Relaxed structures from a DFT study of C at the asymmetric 35.4° grain boundary (1 -4 1)/(-11 -4 5) (Σ27) in L12 Al3Sc

They can include metastable forms and reference structures, such as a clean host or a free molecule. Learned potentials proposed many of the starting structures, and made any amorphous part.

A form of the boundary (Al291C8Sc97), relaxed in r2SCAN:
396
Lattice="13.5538 0 -0.0057 -6.1608 15.6828 0.008 1.2006 -3.9221 32.1159" pbc="T T T"
Sc 6.777 0 0
Al 7.994 2.607 0.01
Sc 9.226 5.221 0.02
Al -0.617 1.887 0.473
Al 0.617 4.49 0.464
Al 1.855 7.089 0.47
Al 3.096 9.737 0.474
Al 4.329 12.346 0.477
Al 5.553 14.96 0.482
Al 4.306 1.154 0.961
Sc 5.533 3.766 0.961
Al 6.764 6.387 0.958
Sc 8.008 8.995 0.967
Al -4.309 11.621 0.954
Sc -3.068 14.236 0.97
Al 9.239 0.441 1.449
Al -1.85 5.67 1.444
Al -0.616 8.263 1.434
Al 0.635 10.902 1.427
Al 10.457 3.047 1.451
Al 1.855 13.512 1.457
Sc 1.827 2.314 1.946
Sc 4.298 7.552 1.934
Al 5.549 10.164 1.939
Al 3.078 4.913 1.972
Sc 6.781 12.795 1.957
Al -5.534 15.398 1.957
Al 6.769 1.607 2.438
Al 7.979 4.205 2.449
Al 9.248 6.822 2.403
Al -3.07 9.454 2.384
Al -1.82 12.066 2.397
Al -0.611 14.695 2.438
Al 1.848 8.703 2.836
Sc 11.709 0.885 2.882
Al -0.638 3.488 2.868
Sc 0.598 6.074 2.86
Sc 3.097 11.334 2.909
Al 4.317 13.965 2.921
Al 8.005 10.601 3.348
Al 3.083 0.14 3.417
Al 4.321 2.679 3.351
Al 5.567 5.39 3.351
Al 6.763 7.971 3.374
Al -4.295 13.226 3.379
Sc 10.471 4.681 3.836
Sc -0.606 9.866 3.779
Sc 1.851 15.113 3.848
Al 9.203 2.05 3.879
Al -1.819 7.274 3.921
Al 0.644 12.498 3.899
Al 5.522 11.753 4.349
Al 0.62 1.298 4.425
Al 1.705 3.88 4.374
Al 3.018 6.591 4.358
Al 4.314 9.115 4.366
Al 6.777 14.42 4.379
Sc 9.266 8.429 4.736
Al -3.047 11.03 4.773
Sc -1.839 13.633 4.832
Al 5.596 0.553 4.877
Al 8.002 5.834 4.85
Sc 6.662 3.231 4.985
Al 11.731 2.543 5.248
Al 1.847 10.269 5.173
Al 10.464 -0.064 5.308
Al 0.696 7.697 5.285
Al 4.13 4.405 5.368
Al 3.112 13.016 5.366
Al -0.685 5.25 5.502
Al 6.769 9.557 5.712
Sc 7.985 12.23 5.694
Sc 3.182 1.758 5.849
Sc 5.532 6.926 5.856
Al -4.292 14.86 5.886
Al 9.165 3.633 6.189
Al -0.68 11.376 6.175
Al 8.015 1.022 6.308
Al 10.317 6.145 6.41
Al 0.703 14.048 6.392
Al 5.517 13.317 6.692
Sc 1.912 5.292 6.846
Al 3.124 8.043 6.787
Sc 4.236 10.666 6.819
C -0.059 6.766 6.874
Sc -1.505 8.591 6.925
Sc 12.979 0.252 6.967
Al 9.288 10.162 6.985
Al 4.504 -0.615 7.235
Al -0.046 3.095 7.17
Al 8.204 7.655 7.207
Al -3.176 12.782 7.421
Al 10.576 1.92 7.528
Al 7.266 5.236 7.506
Al 1.363 9.942 7.667
Al 4.862 3.995 7.776
C -0.65 10.434 7.937
Al 6.813 10.865 8.048
Al 2.273 12.556 7.992
Sc 9.733 -0.657 8.053
Al 2.188 2.621 8.277
C 5.809 14.404 8.341
Sc -1.159 5.78 8.492
Al 1.119 7.371 8.472
Al 7.626 13.467 8.54
C 0.215 1.592 8.738
Sc 7.497 2.72 8.676
Al 9.969 4.284 8.665
Al -0.288 12.294 8.666
Al 6.015 7.713 8.816
Al 4.819 1.395 8.879
Al -2.497 10.606 8.918
Sc 2.22 -0.11 8.969
Al 3.679 6.25 9.076
Al 8.612 9.209 9.287
Sc 4.961 12.619 9.517
Al -1.18 3.046 9.615
Al 1.217 4.723 9.601
Al 7.273 0.117 9.776
Al 2.628 10.807 9.825
Al -2.495 7.97 9.938
Sc 12.4 0.125 10.003
Al 9.856 1.611 9.96
Sc 8.592 6.463 10.035
Sc -0.069 9.514 9.956
Al -1.324 14.416 9.992
Al 6.153 4.986 10.133
Al -3.685 12.845 10.187
Al 5.044 9.821 10.385
Sc 3.67 3.567 10.466
Al 7.459 11.423 10.533
Al 1.128 2.014 10.621
Al 2.482 8.315 10.763
Sc 1.235 13.166 10.945
Al 9.829 -0.984 10.998
Al -0.033 6.854 10.974
Al 11.07 5.343 11.059
Al 8.611 3.81 11.169
Al 6.139 2.32 11.287
Al -1.254 11.734 11.294
Al 3.63 0.849 11.443
Sc -3.669 10.214 11.53
Sc 4.952 7.177 11.605
Al 7.394 8.674 11.618
Al 1.175 -0.672 11.661
Al 2.454 5.713 11.898
Al 6.128 13.549 11.939
Al 11.115 2.623 12.13
Sc -0.021 4.227 12.102
Al 3.692 12.039 12.064
Al 1.22 10.542 12.264
Al 6.123 -0.32 12.414
Sc 8.548 1.199 12.4
Al -1.262 9.006 12.444
Al 9.84 7.506 12.526
Al 7.373 6.014 12.633
Sc -2.505 13.887 12.657
Al 4.92 4.544 12.81
Al -4.943 12.389 12.885
Al 2.437 3.043 13.006
Sc 6.141 10.862 13.021
Al -0.06 1.498 13.09
Al 3.686 9.364 13.13
Al 11.08 0.036 13.281
Sc 1.207 7.867 13.361
Al 8.594 -1.474 13.458
Al -1.268 6.368 13.53
Sc 9.836 4.841 13.608
Al -0.01 12.735 13.626
Al 7.358 3.369 13.768
Sc 4.896 1.864 13.902
Al -2.474 11.228 13.854
Al 8.6 9.7 14.008
Al 2.422 0.38 14.08
Al 6.126 8.199 14.115
Sc 13.543 -1.136 14.306
Al 3.685 6.719 14.286
Al 4.906 13.061 14.45
Al 1.223 5.217 14.481
Al -1.256 3.705 14.61
Sc 2.452 11.558 14.633
Al 9.83 2.191 14.745
Al -0.01 10.052 14.811
Al 7.352 0.697 14.915
Sc -2.486 8.558 14.976
Al 4.906 -0.785 15.065
Al 8.603 7.042 15.075
Sc 6.14 5.545 15.228
Al -3.709 13.399 15.267
Al 3.677 4.053 15.406
Al 7.368 11.88 15.439
Sc 1.212 2.553 15.563
Al 4.903 10.38 15.594
Al 12.295 1.034 15.707
Al 2.465 8.885 15.755
Sc 9.82 -0.463 15.894
Al -0.02 7.385 15.929
Al 7.37 -1.956 16.059
Al 11.067 5.886 16.053
Al 8.6 4.387 16.189
Sc -1.24 12.235 16.223
Al 6.115 2.886 16.363
Al -3.714 10.738 16.411
Al 3.677 1.392 16.524
Sc 7.368 9.219 16.555
Al 1.213 -0.108 16.679
Al 4.903 7.719 16.712
Al 12.289 -1.628 16.851
Sc 2.44 6.226 16.889
Al -0.023 4.73 17.043
Sc 11.067 3.214 17.142
Al 3.674 12.557 17.053
Al 1.228 11.074 17.203
Al 8.59 1.72 17.307
Al -1.25 9.581 17.373
Sc 6.128 0.214 17.485
Al 9.836 8.067 17.508
Al 7.357 6.554 17.637
Al 3.674 -1.289 17.668
Al 4.895 5.052 17.832
Sc -4.962 12.908 17.812
Al 2.454 3.572 18.003
Al 6.158 11.392 18.037
Al -0.02 2.072 18.109
Sc 3.684 9.908 18.216
Al 11.054 0.544 18.264
Al 1.222 8.403 18.35
Al 8.59 -0.963 18.491
Sc -1.256 6.931 18.51
Al 9.848 5.403 18.588
Al -0.014 13.246 18.66
Sc 7.373 3.905 18.757
Al -2.5 11.736 18.837
Al 4.894 2.408 18.988
Al 8.64 10.273 19.027
Sc 2.439 0.91 19.097
Al 6.143 8.729 19.112
Al 13.523 -0.617 19.233
Al 3.66 7.228 19.308
Sc 11.085 -2.115 19.46
Al 1.207 5.758 19.485
Al -1.26 4.266 19.592
Al 9.842 2.766 19.674
Sc 0.032 10.573 19.717
Al 2.457 12.092 19.704
Al 7.36 1.23 19.854
Sc 8.601 7.545 20.016
Al -2.535 9.149 19.988
Al 4.888 -0.267 20.054
Al 2.452 -1.777 20.179
Al 6.126 6.059 20.219
Al 1.186 3.098 20.499
Sc 3.628 4.595 20.513
Al 7.405 12.444 20.457
Sc 12.249 1.558 20.587
Al 4.95 10.923 20.675
Al 9.834 0.038 20.823
Al 2.441 9.452 20.831
Al -0.031 7.962 20.948
Al 8.613 4.918 21.143
Al -2.49 6.428 21.059
Al -1.249 12.756 21.12
Sc 7.345 -1.394 21.173
Al 6.098 3.457 21.355
Al 7.452 9.758 21.497
Al 1.121 0.349 21.584
Al 3.536 1.95 21.733
Sc 4.91 8.205 21.651
Al 12.265 -1.074 21.931
Al 2.427 6.786 21.985
Al 9.904 -2.645 22.126
Sc -0.012 5.309 22.082
Sc -3.82 11.647 22.115
Sc 8.649 2.257 22.161
Al 11.075 3.802 22.18
Al -1.276 10.161 22.158
Al 5.952 0.964 22.293
Al 1.307 11.655 22.342
Al 7.363 7.048 22.517
Al 9.76 8.726 22.503
Sc 3.619 -0.847 22.601
Al -0.032 2.563 22.831
Al 4.901 5.521 23.042
Sc 6.36 11.882 23.149
Al 11.077 1.166 23.2
Al 3.761 10.376 23.239
Al 2.565 4.059 23.302
Sc 1.083 9.052 23.442
C 8.365 10.18 23.38
Al 8.868 -0.522 23.452
Al -1.389 7.488 23.453
Al 0.954 -1.695 23.577
Al 7.461 4.401 23.646
Sc 9.739 5.992 23.625
C 2.771 -2.633 23.776
Al 6.392 9.15 23.841
Al 6.307 -0.784 24.125
Al 1.767 0.907 24.07
Sc -1.153 12.429 24.065
C 9.23 1.337 24.181
Al 3.718 7.777 24.341
Al 7.217 1.83 24.451
Al 1.314 6.536 24.612
Al -1.996 9.852 24.59
Al 11.756 -1.011 24.696
Al 0.376 4.117 24.911
Al 8.626 8.677 24.948
Al 4.077 12.387 24.882
Al -0.708 1.61 25.133
Sc 10.085 3.181 25.193
C 8.639 5.006 25.244
Sc -4.399 11.519 25.151
Sc 4.345 1.105 25.299
Al 5.456 3.729 25.331
Sc 6.668 6.48 25.272
Al 3.063 -1.545 25.426
Al 7.877 -2.276 25.726
Al -1.737 5.627 25.708
Al 0.565 10.75 25.81
Al 9.26 0.396 25.943
Al -0.584 8.138 25.929
Al 12.872 -3.089 26.232
Sc 3.048 4.846 26.261
Sc 5.398 10.014 26.269
Sc 0.596 -0.458 26.423
Al 1.811 2.215 26.406
Al 9.265 6.522 26.615
Al 4.45 7.367 26.749
Al 5.468 -1.245 26.751
Al 7.884 4.075 26.832
Al -1.884 11.836 26.81
Al 6.733 1.503 26.945
Al -3.151 9.229 26.87
Sc 1.918 8.541 27.132
Al 2.984 11.219 27.241
Sc 10.419 -1.861 27.286
Al 11.627 0.742 27.344
Al 0.578 5.938 27.268
Sc -0.686 3.342 27.382
Al 1.803 -2.648 27.739
Al 6.875 7.892 27.744
Al 7.96 10.474 27.692
Al 3.058 0.019 27.768
Al 4.267 2.657 27.751
Al 5.562 5.181 27.759
Al 7.936 -0.726 28.218
Al 10.399 4.498 28.197
Al -0.623 9.722 28.238
Sc 6.729 -3.342 28.27
Sc 9.186 1.906 28.339
Sc -1.891 7.091 28.282
Al 12.875 -1.455 28.739
Al 1.817 3.801 28.744
Al 5.497 11.632 28.701
Al 0.575 1.171 28.77
Al 3.013 6.382 28.766
Al 4.259 9.092 28.766
Al 4.263 -2.193 29.196
Sc 5.483 0.438 29.209
Al 9.218 8.284 29.25
Sc -3.128 10.887 29.236
Al 6.732 3.068 29.282
Sc 7.982 5.698 29.258
Al 9.191 -2.923 29.68
Al 10.401 -0.294 29.721
Al 11.65 2.317 29.733
Al -0.668 4.949 29.715
Al 0.601 7.567 29.668
Al 1.811 10.165 29.68
Al 5.502 6.859 30.146
Al 14.114 -3.626 30.161
Sc 1.799 -1.023 30.161
Al 3.031 1.607 30.179
Sc 4.282 4.22 30.184
Sc 6.753 9.458 30.172
Al 6.725 -1.74 30.66
Al 7.945 0.87 30.691
Al 9.196 3.509 30.684
Al 10.43 6.102 30.674
Al -1.877 8.725 30.667
Al -0.659 11.331 30.669
Sc 11.649 -2.464 31.148
Al 12.89 0.151 31.164
Sc 0.572 2.777 31.151
Al 1.816 5.385 31.16
Sc 3.047 8.005 31.157
Al 4.274 10.618 31.157
Al 3.027 -3.188 31.636
Al 4.252 -0.574 31.641
Al 5.484 2.035 31.644
Al 6.725 4.683 31.648
Al 9.197 9.885 31.644
Al 7.963 7.282 31.654
Al -1.88 3.919 32.116
Sc -0.646 6.551 32.098
Al 0.586 9.165 32.108

A form of the boundary (Al291C8Sc97), relaxed in r2SCAN:
396
Lattice="13.5538 0 -0.0044 -6.1608 15.6828 0.005 1.0878 -4.1524 32.1249" pbc="T T T"
Sc 6.777 0 0
Al 7.994 2.61 0
Sc 9.231 5.223 0.009
Al -3.08 7.841 0
Al -0.611 13.079 0.001
Al -0.616 1.885 0.465
Al 0.617 4.488 0.452
Al 1.852 7.09 0.462
Al 3.095 9.732 0.478
Al 4.329 12.348 0.485
Al 5.555 14.96 0.476
Sc 5.537 3.776 0.949
Al 4.309 1.159 0.954
Al 6.766 6.393 0.953
Sc 8.01 9.004 0.981
Al -4.312 11.622 0.971
Sc -3.068 14.233 0.982
Al 9.239 0.443 1.438
Al 10.456 3.049 1.438
Al -1.852 5.667 1.433
Al -0.621 8.259 1.434
Al 0.633 10.893 1.433
Al 1.856 13.505 1.456
Sc 1.828 2.31 1.943
Sc 4.298 7.553 1.938
Al 3.077 4.915 1.954
Al 5.553 10.167 1.958
Sc 6.778 12.795 1.966
Al -5.539 15.396 1.961
Al 6.774 1.611 2.425
Al 7.978 4.208 2.443
Al 9.247 6.825 2.403
Al -3.076 9.458 2.402
Al -1.829 12.06 2.408
Al -0.591 14.692 2.422
Sc 0.594 6.069 2.846
Al 1.841 8.698 2.839
Sc 11.695 0.88 2.862
Al -0.645 3.487 2.859
Sc 3.099 11.326 2.91
Al 4.324 13.958 2.925
Al 4.331 2.697 3.331
Al 5.571 5.389 3.344
Al 3.118 0.154 3.384
Al 6.765 7.974 3.383
Al 8.011 10.633 3.405
Al -4.304 13.238 3.424
Sc 10.462 4.675 3.831
Sc -0.619 9.867 3.796
Sc 1.872 15.111 3.835
Al 9.203 2.048 3.865
Al -1.826 7.269 3.915
Al 0.662 12.493 3.89
Al 0.605 1.272 4.439
Al 1.695 3.875 4.364
Al 3.011 6.584 4.351
Al 4.311 9.111 4.368
Al 5.524 11.762 4.383
Al 6.742 14.428 4.381
Sc 9.266 8.418 4.747
Al 7.998 5.823 4.849
Al -3.063 11.055 4.837
Sc -1.777 13.641 4.81
Al 5.623 0.558 4.851
Sc 6.672 3.232 4.987
Al 11.708 2.505 5.216
Al 1.841 10.266 5.179
Al 10.487 -0.066 5.344
Al 0.683 7.678 5.292
Al 4.141 4.407 5.359
Al 3.106 12.999 5.358
Al -0.681 5.215 5.467
Al 6.758 9.565 5.717
Sc 3.193 1.768 5.806
Sc 5.521 6.922 5.848
Al -4.199 14.881 5.793
Sc 7.963 12.353 5.86
Al 9.191 3.589 6.204
Al -0.664 11.38 6.191
Al 8.017 1.011 6.28
Al 10.294 6.125 6.412
Al 0.749 14.046 6.387
Al 0.186 3.007 6.824
Sc 1.919 5.294 6.822
Al 3.106 8.019 6.789
Sc 4.223 10.643 6.817
Al 5.411 13.334 6.772
C -0.08 6.715 6.857
Sc -1.538 8.561 6.926
Sc 13.037 0.084 7.028
Al 9.236 10.141 7.001
Al 4.582 -0.63 7.199
Al 8.163 7.62 7.203
Al -3.189 12.842 7.443
C -4.901 13.988 7.426
Al 7.227 5.182 7.497
Al 10.68 1.892 7.577
Al 1.29 9.89 7.651
Al 4.798 3.897 7.773
C -0.732 10.409 7.945
Al 2.265 12.51 7.986
Sc 9.658 -0.666 8.087
Al 6.727 10.733 8.116
Al 2.253 2.485 8.272
Sc -1.189 5.718 8.462
Al 1.082 7.319 8.463
C 5.691 14.41 8.462
Sc 7.429 2.656 8.666
Al 9.912 4.228 8.684
Al -0.255 12.19 8.723
Al 5.987 7.641 8.838
Al 4.818 1.305 8.918
Al -2.568 10.556 8.928
Al 7.437 13.492 8.886
Sc 2.3 -0.34 8.974
Al 3.641 6.183 9.083
Al 8.577 9.129 9.297
Al -1.258 2.985 9.537
Al 1.165 4.594 9.546
Sc 4.872 12.525 9.536
Al 7.208 0.029 9.786
Al 2.547 10.72 9.813
Al 9.726 1.57 9.938
Al -2.541 7.875 9.927
Sc 8.536 6.383 10.045
Sc -0.124 9.412 9.951
Al -1.347 14.287 10.012
Al 6.094 4.9 10.131
Sc 12.154 0.115 10.33
Al -3.69 12.684 10.298
Al 4.979 9.727 10.395
Sc 3.612 3.457 10.466
Al 1.084 1.828 10.583
Al 7.423 11.301 10.563
Al 2.428 8.217 10.768
Al 9.706 -1.112 11.024
Al 11.018 5.235 11.038
Al -0.082 6.742 10.96
Sc 1.17 13.064 10.983
Al 8.54 3.731 11.179
Al 6.085 2.231 11.303
Al -1.304 11.613 11.343
Al 3.595 0.731 11.471
Al 1.111 -0.817 11.607
Sc 4.897 7.076 11.613
Al 7.338 8.566 11.624
Sc -3.712 10.079 11.563
Al 2.394 5.597 11.884
Al 6.06 13.414 11.949
Al 11.032 2.534 12.122
Sc -0.082 4.08 12.055
Al 3.624 11.914 12.074
Al 1.166 10.421 12.268
Al 6.066 -0.419 12.434
Sc 8.499 1.094 12.404
Al -1.31 8.883 12.447
Al 9.788 7.389 12.535
Al 7.316 5.909 12.642
Sc -2.549 13.78 12.694
Al 4.859 4.434 12.812
Al -4.983 12.262 12.91
Al 2.371 2.899 12.984
Sc 6.084 10.748 13.028
Al -0.111 1.373 13.085
Al 3.63 9.246 13.142
Al 11.014 -0.09 13.277
Sc 1.154 7.747 13.359
Al 8.526 -1.589 13.477
Al -1.315 6.241 13.519
Sc 9.779 4.735 13.614
Al -0.066 12.619 13.653
Al 7.302 3.263 13.778
Sc 4.843 1.754 13.919
Al -2.524 11.107 13.882
Al 8.545 9.585 14.027
Al 2.371 0.264 14.094
Al 6.07 8.085 14.127
Sc 13.488 -1.253 14.285
Al 3.629 6.601 14.286
Al 1.163 5.089 14.462
Al 4.848 12.936 14.458
Al -1.312 3.586 14.592
Sc 2.392 11.431 14.64
Al 9.777 2.085 14.744
Al -0.068 9.929 14.821
Al 7.296 0.588 14.92
Sc -2.544 8.432 14.983
Al 4.854 -0.9 15.083
Al 8.546 6.925 15.09
Sc 6.081 5.432 15.241
Al -3.768 13.283 15.283
Al 3.618 3.935 15.405
Al 7.315 11.767 15.448
Sc 1.155 2.431 15.555
Al 4.851 10.262 15.6
Al 12.239 0.918 15.694
Al 2.409 8.761 15.757
Sc 9.766 -0.578 15.884
Al -0.074 7.26 15.928
Al 7.316 -2.073 16.063
Al 11.012 5.768 16.059
Al 8.544 4.276 16.198
Sc -1.296 12.115 16.242
Al 6.062 2.775 16.369
Al -3.769 10.619 16.432
Al 3.62 1.275 16.526
Sc 7.316 9.106 16.571
Al 1.156 -0.231 16.678
Al 4.852 7.601 16.721
Al 12.238 -1.747 16.843
Sc 2.389 6.105 16.885
Al -0.076 4.612 17.036
Al 3.616 12.436 17.043
Sc 11.014 3.105 17.143
Al 1.174 10.948 17.206
Al 8.538 1.608 17.305
Al -1.307 9.452 17.382
Sc 6.079 0.105 17.486
Al 9.782 7.95 17.534
Al 3.622 -1.4 17.668
Al 7.307 6.447 17.664
Al 4.841 4.935 17.84
Sc -5.017 12.789 17.841
Al 2.4 3.451 17.999
Al 6.1 11.272 18.032
Al -0.075 1.952 18.099
Al 10.994 0.43 18.244
Sc 3.627 9.782 18.207
Al 1.168 8.274 18.348
Al 8.537 -1.082 18.473
Sc -1.309 6.801 18.512
Al 9.786 5.296 18.607
Al -0.056 13.126 18.649
Sc 7.316 3.79 18.767
Al -2.543 11.626 18.849
Al 4.84 2.291 18.984
Al 8.581 10.163 19.041
Sc 2.386 0.789 19.098
Al 6.1 8.637 19.142
Al 13.453 -0.725 19.216
Al 3.611 7.103 19.314
Sc 11.019 -2.244 19.432
Al 1.155 5.628 19.484
Al -1.318 4.147 19.591
Al 9.78 2.654 19.679
Sc -0.029 10.442 19.722
Al 2.404 11.956 19.692
Al 7.304 1.116 19.858
Al -2.562 9.003 20.004
Al 4.846 -0.378 20.052
Sc 8.553 7.457 20.071
Al 2.411 -1.877 20.177
Al 6.076 5.939 20.242
Al 1.133 2.971 20.502
Sc 3.574 4.46 20.513
Al 7.36 12.354 20.519
Sc 12.183 1.457 20.563
Al 4.876 10.805 20.655
Al 9.774 -0.076 20.783
Al 2.385 9.306 20.823
Al -0.069 7.806 20.947
Sc 7.301 -1.528 21.143
Al -2.547 6.302 21.088
Al -1.236 12.648 21.102
Al 8.552 4.795 21.166
Al 6.042 3.32 21.358
Al 7.387 9.708 21.543
Al 1.048 0.236 21.563
Al 3.492 1.81 21.731
Sc 4.858 8.079 21.66
Al 12.16 -1.148 21.828
Sc -3.683 11.421 21.796
Al 2.376 6.637 21.995
Al 9.817 -2.751 22.114
Sc -0.065 5.153 22.081
Sc 8.594 2.124 22.175
Al 11.011 3.661 22.199
Al -1.255 9.966 22.188
Al 5.923 0.817 22.313
Al 1.262 11.507 22.34
Sc 3.599 -0.989 22.59
Al 7.306 6.943 22.58
Al 9.728 8.551 22.589
Al -0.106 2.408 22.829
Al 4.829 5.353 23.043
Al 1.033 -1.956 23.24
Al 11.038 0.98 23.198
Al 3.652 10.232 23.208
Sc 6.17 11.877 23.152
Al 2.483 3.896 23.288
Al 8.725 -0.654 23.403
Al -1.442 7.308 23.442
Sc 1.042 8.88 23.46
C 2.779 -2.873 23.664
Al 7.388 4.218 23.663
Sc 9.66 5.819 23.664
Al 6.217 9.052 23.854
Al 1.743 0.804 24.01
Sc -1.188 12.202 24.039
Al 6.205 -0.973 24.14
C 9.202 1.127 24.181
Al 3.672 7.639 24.353
Al 7.18 1.646 24.475
Al -2.21 9.644 24.549
Al 1.244 6.355 24.629
C 13.371 -2.451 24.7
Al 11.66 -1.305 24.683
Al 0.307 3.917 24.923
Al 3.888 12.167 24.927
Al -0.765 1.396 25.125
Sc -4.567 11.453 25.098
Sc 10.008 2.975 25.2
Sc 4.247 0.894 25.309
Al 5.364 3.517 25.337
C 8.55 4.821 25.269
Sc 6.551 6.243 25.304
Al 8.285 8.53 25.302
Al 3.059 -1.797 25.354
Al 7.721 -2.51 25.739
Al -1.824 5.411 25.714
Al 0.453 10.525 25.846
Al 9.134 0.156 25.935
Al -0.721 7.947 25.922
Al 12.67 -3.344 26.333
Sc 0.508 -0.816 26.266
Sc 2.949 4.614 26.278
Sc 5.278 9.768 26.32
Al 1.712 1.971 26.409
Al 9.151 6.321 26.659
Al 5.364 -1.463 26.768
Al 7.788 3.858 26.834
Al 4.329 7.13 26.767
Al -2.016 11.603 26.782
Al 6.63 1.271 26.947
Al -3.238 9.031 26.91
Sc 1.798 8.305 27.139
Sc 10.248 -2.105 27.316
Al 11.534 0.481 27.289
Al 0.473 5.713 27.277
Al 2.847 10.978 27.275
Sc -0.796 3.118 27.379
Al 1.728 -2.892 27.745
Al 2.947 -0.226 27.743
Al 7.865 10.264 27.687
Al 4.16 2.426 27.758
Al 5.459 4.953 27.775
Al 6.775 7.662 27.762
Al 7.809 -0.956 28.236
Al 10.296 4.267 28.211
Sc 6.598 -3.575 28.291
Sc 9.089 1.669 28.33
Sc -1.991 6.862 28.295
Al -0.733 9.488 28.261
Al 12.774 -1.702 28.702
Al 0.459 0.904 28.721
Al 1.705 3.563 28.743
Al 5.352 11.383 28.742
Al 2.899 6.147 28.782
Al 4.139 8.839 28.795
Al 4.147 -2.421 29.201
Sc 5.371 0.21 29.216
Al 6.63 2.838 29.287
Sc 7.876 5.468 29.28
Al 9.115 8.049 29.267
Sc -3.224 10.656 29.264
Al 9.061 -3.155 29.704
Al 10.3 -0.524 29.718
Al 11.547 2.078 29.724
Al -0.777 4.712 29.723
Al 0.492 7.328 29.683
Al 1.696 9.925 29.701
Al 14.009 -3.86 30.165
Sc 1.692 -1.258 30.16
Al 2.917 1.369 30.168
Sc 4.172 3.983 30.188
Al 5.393 6.621 30.172
Sc 6.642 9.226 30.183
Al 6.615 -1.969 30.67
Al 7.837 0.644 30.693
Al 9.091 3.277 30.692
Al 10.323 5.869 30.693
Al -1.986 8.487 30.688
Al -0.769 11.093 30.688
Sc 11.538 -2.697 31.144
Sc 0.461 2.533 31.145
Al 12.783 -0.086 31.155
Al 1.704 5.144 31.173
Sc 2.933 7.761 31.177
Al 4.162 10.377 31.172
Al 4.141 -0.811 31.641
Al 5.375 1.805 31.648
Al 2.915 -3.423 31.65
Al 6.619 4.446 31.663
Al 7.853 7.049 31.674
Al 9.086 9.652 31.661
Sc -0.761 6.314 32.117
